Relaxed structures from a DFT study of these cases:
- Al on In's site with added H near the interface of amorphous HfO2 on amorphous In3GaZn2O8
- Al on In's site near the interface of amorphous HfO2 on amorphous In3GaZn2O8

They can include metastable forms and reference structures, such as a clean host or a free molecule. Learned potentials proposed many of the starting structures, and made any amorphous part.

A periodic cell (Ga10HHf40In30O160Zn20, charge +1), relaxed in HSE06:
261
Lattice="11 0 0 0 11 0 0 0 26.6804" pbc="T T T"
O 4.3 5.791 0.339
In 1.708 9.263 0.275
O 5.025 0.032 0.553
Ga 0.823 4.091 0.735
O 3.458 8.294 0.744
In 9.627 1.83 0.942
O 10.508 5.409 0.92
Zn 5 1.889 1.1
O 0.399 7.791 1.121
O 6.987 5.337 1.429
Zn 6.9 7.439 1.437
O 7.436 9.65 1.464
O 8.86 7.356 1.616
In 9.613 9.405 1.806
O 0.55 2.628 1.891
O 0.694 10.205 1.929
In 1.837 0.957 1.995
O 1.911 5.031 2.038
In 4.824 9.52 1.975
In 3.643 6.527 2.125
Zn 7.2 0.435 2.199
In 8.854 5.279 2.319
O 3.506 2.164 2.443
Zn 5.884 4.125 2.385
Ga 0.712 6.463 2.389
O 9.223 0.418 2.485
O 6.366 2.275 2.546
O 9.094 3.219 2.749
O 5.36 7.625 2.777
O 3.102 10.422 2.965
Zn 2.992 3.816 3.319
O 2.089 7.346 3.29
O 4.575 5.02 3.452
O 5.791 10.711 3.531
O 10.512 5.883 3.659
In 1.546 9.248 3.743
Zn 4.257 0.876 3.793
In 10.925 3.475 3.91
O 10.274 9.101 3.916
Zn 7.711 2.404 3.973
O 0.639 1.36 4.172
O 7.911 5.619 4.248
In 9.964 0.154 4.516
In 5.783 6.557 4.648
In 9.235 7.372 4.651
O 7.283 8.083 4.843
O 1.841 3.776 4.918
O 8.028 0.679 4.975
In 6.67 9.932 5.283
O 3.492 1.331 5.473
O 9.836 3.682 5.645
O 7.083 3.076 5.717
O 3.838 6.844 5.674
O 1.874 9.221 5.81
Ga 8.1 4.64 5.856
In 1.537 1.685 6.024
In 2.62 5.236 6.257
O 4.75 9.663 6.263
O 6.32 5.502 6.353
O 10.797 0.14 6.474
O 9.868 7.928 6.537
Ga 3.395 8.388 6.542
Ga 4.294 0.362 6.811
Zn 5.523 3.587 6.887
Zn 0.25 9.2 6.918
In 7.627 1.405 6.997
O 7.421 10.342 7.195
H 2.22 10.482 7.155
O 5.535 1.535 7.398
O 8.815 5.314 7.45
O 3.831 4.202 7.514
O 1.024 5.531 7.473
In 10.565 4.01 7.681
O 2.708 0.075 7.76
O 0.947 2.329 7.907
Ga 9.15 7.049 7.942
O 9.124 2.301 8.059
Zn 6.384 6.04 8.175
O 2.895 8.074 8.288
In 10.387 0.588 8.522
O 7.541 7.545 8.741
O 6.348 4.059 8.803
O 0.5 9.747 8.82
Zn 1.495 6.719 8.984
In 7.035 9.652 9.084
O 10.423 7.015 9.28
Zn 5.414 1.298 9.42
Zn 2.053 2.056 9.47
In 4.327 4.451 9.563
In 2.623 9.702 9.618
O 4.993 10.374 9.578
O 7.298 1.234 9.675
In 8.04 3.348 9.74
O 9.061 10.041 9.7
O 10.049 4.231 9.79
O 5.287 6.391 9.839
O 3.973 2.439 9.881
Ga 10.505 8.804 10.237
O 2.666 5.638 10.252
O 10.461 1.216 10.48
O 2.308 0.453 10.672
O 1.347 8.052 10.692
Ga 9.809 5.902 10.776
In 7.02 7.043 10.994
O 6.656 9.063 11.141
In 8.552 0.569 11.21
O 1.645 2.958 11.221
O 8.024 5.256 11.16
In 3.8 7.148 11.157
O 9.174 7.661 11.313
Ga 5.181 10.115 11.55
In 10.598 3.029 11.612
O 3.59 9.123 11.566
O 8.508 2.686 11.745
Zn 0.777 0.386 11.842
In 3.592 1.91 11.934
O 4.057 4.06 12.098
In 2.041 4.78 12.125
O 10.818 9.684 12.059
O 5.44 0.879 12.202
O 10.882 5.224 12.16
O 5.432 6.738 12.55
In 1.325 8.314 12.784
Zn 8.045 4.196 12.899
O 8.081 10.706 12.998
O 10.827 1.508 13.145
O 2.619 6.595 13.145
In 9.131 8.801 13.073
Ga 4.987 5.086 13.274
O 2.608 0.981 13.528
O 5.226 9.859 13.662
O 6.395 4.071 13.794
O 10.703 7.483 13.841
O 1.231 3.924 13.948
Zn 5.888 8.048 13.989
O 7.747 7.739 14.087
Hf 6.38 0.421 14.213
Zn 3.388 10.361 14.332
O 9.204 4.574 14.404
Hf 10.969 5.572 14.372
O 2.246 8.761 14.641
Zn 9.798 0.727 14.694
Hf 1.197 2.017 14.689
O 4.325 5.302 15.002
O 5.21 1.918 15.085
O 8.088 0.438 15.383
Hf 3.141 7.002 15.352
O 0.507 10.951 15.381
Zn 8.291 6.727 15.575
O 10.454 2.436 15.657
O 4.901 7.983 15.67
Hf 5.83 3.893 15.773
O 1.486 5.918 15.807
O 2.47 2.377 16.225
O 10.006 5.947 16.242
O 5.879 10.771 16.184
O 3.129 10.718 16.282
O 7.49 2.798 16.376
Hf 9.259 3.859 16.435
O 6.961 5.446 16.38
Hf 1.379 9.74 16.681
Hf 4.353 1.211 16.849
O 7.645 7.939 17.066
Hf 5.817 8.939 17.207
Hf 7.791 0.914 17.316
O 4.677 3.385 17.337
O 2.487 7.833 17.253
O 10.801 8.291 17.378
O 0.14 4.118 17.592
Hf 0.647 6.416 17.638
O 9.476 10.69 17.669
Hf 2.018 3.317 17.908
O 9.25 2.087 18.238
O 8.638 4.66 18.214
O 5.953 1.273 18.329
Hf 7.085 6.025 18.349
Hf 9.048 8.814 18.345
O 5.314 7.397 18.432
O 4.501 9.903 18.528
O 7.226 10.027 18.524
O 1.294 10.681 18.471
O 3.369 1.893 18.678
O 2.183 5.187 18.703
O 0.902 2.142 19.124
Hf 10.49 0.576 19.229
O 5.983 4.812 19.327
Hf 10.053 3.688 19.435
Hf 3.633 8.156 19.407
Hf 5.246 2.999 19.451
O 10.691 5.89 19.503
O 8.349 7.195 19.501
O 1.519 7.735 19.754
O 10.024 9.498 19.998
Hf 5.9 10.704 20.035
Hf 2.503 0.685 20.091
O 6.826 2.447 20.523
Hf 1.533 5.793 20.63
O 4.518 1.038 20.732
O 9.837 1.954 20.701
O 8.72 4.51 20.739
O 3.633 6.562 20.657
O 2.721 9.726 20.75
O 5.069 9.035 20.912
O 0.643 0.199 21.001
O 0.492 4.003 21.029
Hf 9.301 6.354 21.14
O 4.306 3.692 21.157
Hf 0.712 9.087 21.191
O 7.322 10.643 21.391
O 2.307 1.932 21.72
O 0.108 6.994 21.88
Hf 7.484 3.5 22.003
Hf 0.327 2.158 22.073
O 8.044 7.617 22.108
Hf 4.389 5.496 22.233
O 6.405 5.218 22.398
O 2.256 5.645 22.533
Hf 3.902 9.15 22.605
Hf 4.154 2.153 22.66
Hf 8.212 9.53 22.669
O 1.963 8.572 22.827
O 10.226 9.416 22.803
O 4.205 0.043 23.137
O 8.846 5.37 23.088
O 6.193 2.366 23.274
O 8.886 2.621 23.285
O 4.795 7.383 23.281
O 4.034 4.053 23.64
O 0.601 0.687 23.73
O 0.424 3.256 23.813
Hf 7.255 6.594 23.804
Hf 1.346 6.875 23.816
O 7.28 8.653 24.269
O 8.61 10.916 24.269
Hf 9.718 4.211 24.542
O 3.211 1.836 24.578
Hf 7.529 1.708 24.681
Hf 10.516 10.258 24.691
O 10.924 5.925 24.904
O 3.731 9.211 24.864
O 6.128 0.203 24.965
O 5.742 5.813 25.014
O 2.804 6.314 25.042
O 0.588 8.517 25.249
Hf 4.118 0.124 25.28
Hf 1.17 1.91 25.265
O 8.037 3.51 25.495
O 8.402 6.269 25.502
Hf 3.847 4.355 25.604
Hf 4.475 7.404 25.602
Hf 7.3 9.886 26.067
O 10.839 0.582 26.201
O 10.588 3.135 26.195
O 9.303 9.152 26.226
O 2.155 3.539 26.277
Zn 6.771 4.712 26.298
O 5.258 3.224 26.447
Hf 10.03 7.125 26.351
O 2.366 0.313 26.528
O 6.032 8.316 26.558
O 7.928 0.97 26.661

A periodic cell (Ga10HHf40In30O160Zn20, net moment 1 μB), relaxed in HSE06:
261
Lattice="11 0 0 0 11 0 0 0 26.6804" pbc="T T T"
O 4.334 5.794 0.323
In 1.71 9.252 0.262
O 5.035 0.042 0.528
O 3.471 8.3 0.713
Ga 0.826 4.087 0.752
O 10.502 5.405 0.917
In 9.632 1.835 0.954
Zn 5.057 1.898 1.108
O 0.4 7.795 1.112
O 7.029 5.322 1.424
Zn 6.896 7.408 1.416
O 7.421 9.682 1.464
O 8.85 7.367 1.56
In 9.599 9.409 1.79
In 1.896 0.952 1.926
O 0.596 2.599 1.911
O 0.686 10.226 1.89
O 1.933 5.078 1.964
In 4.841 9.534 1.955
In 3.651 6.541 2.102
Zn 7.205 0.429 2.289
O 3.552 2.163 2.433
Zn 5.933 4.145 2.433
In 8.892 5.284 2.352
Ga 0.723 6.471 2.397
O 9.223 0.424 2.481
O 6.441 2.3 2.51
O 5.371 7.641 2.75
O 9.166 3.221 2.768
O 3.098 10.42 2.92
Zn 3.018 3.832 3.268
O 2.105 7.38 3.253
O 4.599 5.05 3.432
O 5.755 10.724 3.539
O 10.483 5.996 3.654
In 1.506 9.268 3.684
Zn 4.192 0.854 3.85
O 10.234 9.113 3.882
Zn 7.758 2.453 3.974
In 10.998 3.351 3.998
O 7.889 5.639 4.238
O 0.642 1.281 4.309
In 9.915 0.13 4.524
In 5.75 6.593 4.65
In 9.213 7.402 4.671
O 1.84 4.003 4.751
O 7.984 0.69 4.948
O 7.255 8.114 4.859
In 6.606 9.952 5.314
O 3.439 1.334 5.505
O 9.795 3.674 5.631
O 3.789 6.919 5.628
O 7.057 3.107 5.688
O 1.807 9.312 5.735
Ga 8.085 4.663 5.851
In 2.585 5.268 6.213
In 1.502 1.099 6.254
O 6.313 5.531 6.337
O 4.7 9.736 6.281
O 10.616 0.02 6.531
Ga 3.324 8.484 6.479
O 9.868 7.915 6.558
Ga 4.233 0.423 6.907
Zn 5.507 3.622 6.89
In 7.6 1.432 6.961
Zn 0.282 9.16 6.977
O 7.394 10.368 7.205
O 5.54 1.591 7.401
O 8.82 5.295 7.444
O 3.83 4.296 7.498
O 1.008 5.502 7.483
In 10.564 3.959 7.657
O 2.717 0.273 7.912
O 0.834 2.235 7.917
Ga 9.135 7.019 7.948
H 4.839 7.444 8.008
O 9.064 2.311 8.066
Zn 6.249 6.147 8.136
O 2.801 8.108 8.221
In 10.283 0.575 8.568
O 6.318 4.135 8.802
O 7.535 7.536 8.762
O 0.461 9.757 8.863
Zn 1.463 6.704 8.983
In 7.017 9.636 9.083
O 10.404 7.014 9.291
Zn 5.406 1.314 9.413
Zn 2.118 1.92 9.356
In 2.602 9.773 9.531
In 4.293 4.464 9.553
O 5.01 10.383 9.575
O 7.274 1.285 9.716
In 7.999 3.384 9.736
O 9.016 10.043 9.729
O 10.021 4.235 9.787
O 3.972 2.454 9.885
O 5.249 6.411 9.901
O 2.646 5.651 10.254
Ga 10.487 8.798 10.256
O 10.408 1.19 10.519
O 2.304 0.439 10.738
O 1.325 8.038 10.707
Ga 9.791 5.901 10.781
In 7 7.049 11.007
In 8.494 0.591 11.238
O 1.634 2.952 11.183
O 8.004 5.267 11.178
In 3.747 7.169 11.19
O 6.639 9.067 11.162
O 9.16 7.662 11.327
O 3.564 9.147 11.543
Ga 5.157 10.123 11.54
In 10.592 3.024 11.57
Zn 0.743 0.385 11.844
O 8.499 2.708 11.759
In 3.551 1.912 11.92
O 4.032 4.062 12.114
In 2.017 4.768 12.107
O 10.791 9.685 12.079
O 5.415 0.88 12.218
O 10.866 5.227 12.167
O 5.402 6.747 12.574
In 1.303 8.324 12.786
Zn 8.037 4.202 12.909
O 8.054 10.71 13.021
In 9.109 8.806 13.079
O 10.822 1.521 13.155
O 2.589 6.593 13.158
Ga 4.965 5.089 13.28
O 2.614 1.01 13.563
O 5.202 9.861 13.676
O 6.383 4.088 13.807
O 10.687 7.491 13.857
O 1.228 3.937 13.956
Zn 5.87 8.055 13.995
O 7.73 7.755 14.105
Hf 6.356 0.424 14.211
Zn 3.37 10.372 14.33
O 9.188 4.598 14.418
Hf 10.963 5.581 14.37
O 2.231 8.771 14.644
Zn 9.785 0.743 14.695
Hf 1.188 2.035 14.684
O 4.31 5.306 15.014
O 5.206 1.932 15.101
Hf 3.128 7.007 15.349
O 8.072 0.465 15.388
O 0.489 10.958 15.39
Zn 8.287 6.73 15.577
O 10.442 2.449 15.664
O 4.887 7.986 15.681
Hf 5.817 3.906 15.781
O 1.478 5.924 15.814
O 2.458 2.381 16.233
O 5.866 10.776 16.188
O 10.003 5.959 16.251
O 3.119 10.723 16.288
O 7.48 2.819 16.392
Hf 9.254 3.872 16.437
O 6.947 5.462 16.388
Hf 1.368 9.75 16.678
Hf 4.339 1.218 16.85
O 7.638 7.95 17.069
Hf 5.81 8.947 17.206
Hf 7.781 0.93 17.316
O 4.656 3.401 17.346
O 2.477 7.839 17.258
O 10.793 8.303 17.383
O 0.139 4.128 17.596
Hf 0.643 6.428 17.64
O 9.466 10.702 17.67
Hf 2.018 3.329 17.91
O 9.245 2.097 18.242
O 8.635 4.673 18.216
O 5.942 1.284 18.327
Hf 9.04 8.825 18.346
Hf 7.08 6.036 18.352
O 5.309 7.407 18.438
O 4.494 9.912 18.529
O 7.219 10.038 18.526
O 1.285 10.691 18.474
O 3.361 1.9 18.681
O 2.18 5.199 18.708
O 0.897 2.154 19.126
Hf 10.484 0.586 19.228
O 5.978 4.821 19.327
Hf 5.239 3.009 19.449
Hf 10.052 3.698 19.433
Hf 3.626 8.166 19.403
O 10.689 5.899 19.504
O 8.348 7.206 19.5
O 1.513 7.745 19.757
O 10.017 9.509 19.999
Hf 5.894 10.714 20.033
Hf 2.495 0.697 20.093
O 6.823 2.456 20.516
Hf 1.532 5.802 20.633
O 4.513 1.052 20.729
O 9.831 1.964 20.702
O 8.715 4.519 20.73
O 3.63 6.575 20.658
O 2.716 9.737 20.748
O 5.066 9.045 20.909
O 0.636 0.208 21.002
O 0.486 4.015 21.032
Hf 9.304 6.359 21.138
O 4.298 3.704 21.153
Hf 0.707 9.096 21.193
O 7.317 10.651 21.388
O 2.3 1.945 21.719
O 0.109 7.001 21.881
Hf 7.486 3.506 21.998
Hf 0.317 2.168 22.077
O 8.048 7.623 22.101
Hf 4.391 5.507 22.233
O 6.409 5.226 22.39
O 2.257 5.653 22.534
Hf 3.901 9.159 22.602
Hf 4.152 2.165 22.656
Hf 8.213 9.537 22.664
O 1.963 8.58 22.823
O 10.228 9.419 22.797
O 4.205 0.055 23.122
O 8.857 5.374 23.076
O 6.192 2.376 23.261
O 8.892 2.632 23.278
O 4.793 7.39 23.273
O 4.035 4.064 23.639
O 0.597 0.697 23.719
O 0.421 3.267 23.816
Hf 7.267 6.599 23.799
Hf 1.348 6.883 23.82
O 8.617 10.926 24.247
O 7.285 8.659 24.263
O 3.208 1.843 24.564
Hf 9.714 4.231 24.551
Hf 7.537 1.715 24.671
Hf 10.515 10.267 24.687
O 3.749 9.222 24.846
O 6.136 0.209 24.942
O 10.934 5.928 24.907
O 5.758 5.821 25
O 2.809 6.325 25.042
O 0.59 8.525 25.237
Hf 4.127 0.137 25.266
Hf 1.166 1.921 25.257
O 8.034 3.521 25.481
O 8.418 6.258 25.479
Hf 3.845 4.356 25.605
Hf 4.491 7.411 25.587
Hf 7.3 9.909 26.071
O 10.845 0.592 26.189
O 10.59 3.139 26.208
O 9.301 9.167 26.213
O 2.158 3.529 26.278
Zn 6.758 4.702 26.302
O 5.261 3.209 26.41
Hf 10.026 7.127 26.36
O 2.373 0.307 26.503
O 6.044 8.322 26.549
O 7.952 0.978 26.626

A periodic cell (Ga10HHf40In30O160Zn20, charge -1), relaxed in HSE06:
261
Lattice="11 0 0 0 11 0 0 0 26.6804" pbc="T T T"
O 4.329 5.779 0.328
In 1.71 9.241 0.294
O 5.03 0.017 0.532
O 3.479 8.29 0.719
Ga 0.826 4.073 0.756
O 10.494 5.387 0.918
In 9.636 1.825 0.965
Zn 5.05 1.874 1.114
O 0.396 7.776 1.106
O 7.027 5.329 1.432
Zn 6.905 7.428 1.436
O 7.449 9.662 1.46
O 8.859 7.361 1.571
In 9.633 9.392 1.814
O 0.585 2.583 1.907
O 0.711 10.185 1.941
In 1.874 0.928 1.981
O 1.928 5.057 1.972
In 4.828 9.526 1.98
In 3.658 6.516 2.114
Zn 7.227 0.417 2.284
O 3.542 2.144 2.426
Zn 5.924 4.131 2.41
In 8.884 5.29 2.368
Ga 0.725 6.461 2.398
O 9.242 0.406 2.486
O 6.452 2.298 2.495
O 9.159 3.226 2.776
O 5.371 7.628 2.756
O 3.098 10.402 2.973
O 2.112 7.363 3.236
Zn 3.022 3.797 3.3
O 4.603 5.025 3.433
O 5.777 10.739 3.505
O 10.484 5.99 3.66
In 1.57 9.224 3.819
Zn 4.205 0.84 3.866
O 10.272 9.105 3.92
Zn 7.742 2.465 3.982
In 10.973 3.38 4.001
O 0.618 1.304 4.306
O 7.896 5.645 4.27
In 9.918 0.118 4.55
In 5.766 6.567 4.662
In 9.221 7.41 4.702
O 1.817 4.006 4.758
O 7.258 8.126 4.832
O 7.992 0.706 4.941
In 6.583 9.954 5.321
O 3.395 1.489 5.441
O 3.809 6.879 5.628
O 7.072 3.139 5.696
O 9.803 3.685 5.662
Ga 8.093 4.687 5.901
O 1.894 9.105 5.858
O 4.591 9.902 6.041
In 2.594 5.264 6.217
In 1.475 1.237 6.25
O 6.344 5.575 6.418
O 10.672 0.015 6.547
O 9.868 7.924 6.583
Ga 3.54 8.421 6.643
Ga 4.193 0.527 6.809
In 7.601 1.442 6.957
Zn 5.573 3.688 6.951
Zn 0.338 9.136 7.008
O 7.414 10.373 7.181
O 5.546 1.584 7.349
H 5.259 8.192 7.417
O 3.845 4.291 7.491
O 8.836 5.294 7.491
O 1.023 5.521 7.488
In 10.564 3.995 7.685
O 2.694 0.362 7.829
O 0.815 2.291 7.941
Zn 5.973 6.814 7.852
Ga 9.099 7.041 7.97
O 9.052 2.284 8.114
O 2.901 8.097 8.428
In 10.294 0.54 8.592
O 7.561 7.643 8.782
O 6.268 3.718 8.909
O 0.538 9.745 8.896
Zn 1.416 6.699 9.004
In 7.029 9.786 9.112
O 10.385 7.01 9.292
Zn 5.44 1.443 9.372
Zn 2.058 2.041 9.413
In 4.366 4.447 9.53
In 2.667 9.958 9.45
O 4.887 10.466 9.586
O 7.264 0.983 9.708
O 5.326 6.372 9.696
In 8.059 3.401 9.752
O 10.058 4.242 9.817
O 9.103 10.013 9.751
O 3.927 2.463 9.901
O 2.706 5.644 10.228
Ga 10.53 8.775 10.287
O 10.433 1.22 10.529
In 3.785 7.344 10.691
O 2.272 0.505 10.751
Ga 9.809 5.92 10.803
O 1.242 7.87 10.791
In 7.006 7.058 10.897
O 6.536 9.059 11.096
O 1.623 3.01 11.208
O 8.008 5.273 11.156
In 8.553 0.565 11.262
O 9.141 7.662 11.342
O 3.49 9.146 11.541
Ga 5.094 10.159 11.52
In 10.6 3.043 11.63
O 8.482 2.696 11.741
Zn 0.739 0.373 11.873
In 3.541 1.939 11.937
O 4.019 4.055 12.143
In 2.044 4.838 12.091
O 10.811 9.676 12.108
O 5.394 0.893 12.241
O 10.867 5.236 12.188
O 5.27 6.78 12.422
In 1.326 8.304 12.815
Zn 8.08 4.24 12.901
O 8.027 10.665 13.011
In 9.105 8.778 13.102
O 10.789 1.509 13.176
Ga 4.979 5.141 13.219
O 2.265 6.473 13.445
O 2.592 0.997 13.567
O 5.167 9.854 13.655
O 6.409 4.157 13.765
O 10.655 7.534 13.928
Zn 5.801 8.023 13.895
O 1.218 3.897 13.952
O 7.667 7.726 14.073
Hf 6.346 0.397 14.188
Zn 3.359 10.366 14.347
O 9.254 4.619 14.403
Hf 0.065 5.624 14.387
Zn 9.785 0.728 14.734
Hf 1.183 2.037 14.688
O 2.232 8.768 14.699
O 4.344 5.322 14.98
O 5.224 1.939 15.072
O 8.063 0.433 15.383
Hf 3.107 6.959 15.38
O 0.481 10.943 15.404
Zn 8.305 6.726 15.533
O 4.876 7.975 15.645
O 10.438 2.43 15.698
Hf 5.838 3.909 15.73
O 1.516 5.83 15.951
O 2.465 2.402 16.23
O 5.84 10.771 16.172
O 10.026 5.971 16.261
O 3.109 10.75 16.303
O 7.504 2.812 16.358
Hf 9.265 3.894 16.413
O 6.984 5.443 16.368
Hf 1.374 9.741 16.672
Hf 4.345 1.246 16.827
O 7.635 7.937 17.052
Hf 5.796 8.926 17.168
Hf 7.778 0.927 17.306
O 4.706 3.399 17.319
O 2.489 7.836 17.308
O 10.792 8.303 17.396
O 0.105 4.109 17.628
Hf 0.626 6.431 17.691
O 9.463 10.691 17.665
Hf 1.981 3.325 17.91
O 8.623 4.65 18.215
O 5.938 1.277 18.317
O 9.217 2.064 18.282
Hf 7.081 6.022 18.332
Hf 9.024 8.818 18.335
O 5.299 7.385 18.409
O 4.492 9.879 18.522
O 7.21 10.026 18.506
O 1.281 10.678 18.481
O 3.358 1.921 18.676
O 2.17 5.166 18.751
O 0.884 2.131 19.131
Hf 10.472 0.563 19.236
O 5.972 4.824 19.326
Hf 5.239 3.008 19.435
Hf 10.025 3.669 19.443
Hf 3.606 8.137 19.369
O 10.671 5.873 19.53
O 8.343 7.19 19.491
O 1.483 7.711 19.755
O 10.005 9.495 20
Hf 5.885 10.687 20.015
Hf 2.492 0.681 20.073
O 6.813 2.454 20.517
O 4.508 1.028 20.715
O 9.826 1.935 20.723
O 8.699 4.505 20.74
Hf 1.518 5.776 20.656
O 3.615 6.57 20.666
O 2.712 9.711 20.728
O 5.071 9.027 20.905
O 0.64 0.186 21.005
O 0.472 3.99 21.047
Hf 9.291 6.346 21.142
O 4.299 3.689 21.153
Hf 0.703 9.078 21.188
O 7.314 10.634 21.373
O 2.301 1.924 21.712
O 0.096 6.982 21.896
Hf 7.472 3.492 22.007
Hf 0.322 2.145 22.081
O 8.037 7.615 22.099
Hf 4.384 5.49 22.23
O 6.401 5.213 22.394
O 2.252 5.636 22.549
Hf 3.904 9.138 22.586
Hf 4.149 2.142 22.65
Hf 8.21 9.531 22.659
O 1.963 8.562 22.814
O 10.225 9.407 22.799
O 4.205 0.032 23.119
O 8.846 5.364 23.084
O 6.186 2.357 23.267
O 8.881 2.62 23.286
O 4.8 7.373 23.271
O 4.032 4.044 23.639
O 0.601 0.677 23.73
O 0.417 3.243 23.822
Hf 7.255 6.593 23.801
Hf 1.346 6.877 23.831
O 8.616 10.917 24.249
O 7.283 8.653 24.258
O 3.206 1.819 24.564
Hf 9.714 4.21 24.55
Hf 7.532 1.703 24.682
Hf 10.515 10.247 24.693
O 3.749 9.201 24.842
O 10.927 5.915 24.906
O 6.134 0.197 24.952
O 5.75 5.805 25.005
O 2.809 6.314 25.046
O 0.6 8.513 25.242
Hf 4.122 0.113 25.271
Hf 1.169 1.898 25.272
O 8.031 3.512 25.488
O 8.404 6.255 25.484
Hf 3.849 4.342 25.606
Hf 4.489 7.401 25.598
Hf 7.306 9.892 26.076
O 10.845 0.567 26.201
O 10.587 3.121 26.207
O 9.305 9.148 26.207
O 2.154 3.523 26.271
Zn 6.767 4.706 26.31
O 5.261 3.199 26.422
Hf 10.019 7.111 26.362
O 2.373 0.291 26.517
O 6.053 8.305 26.544
O 7.954 0.967 26.634
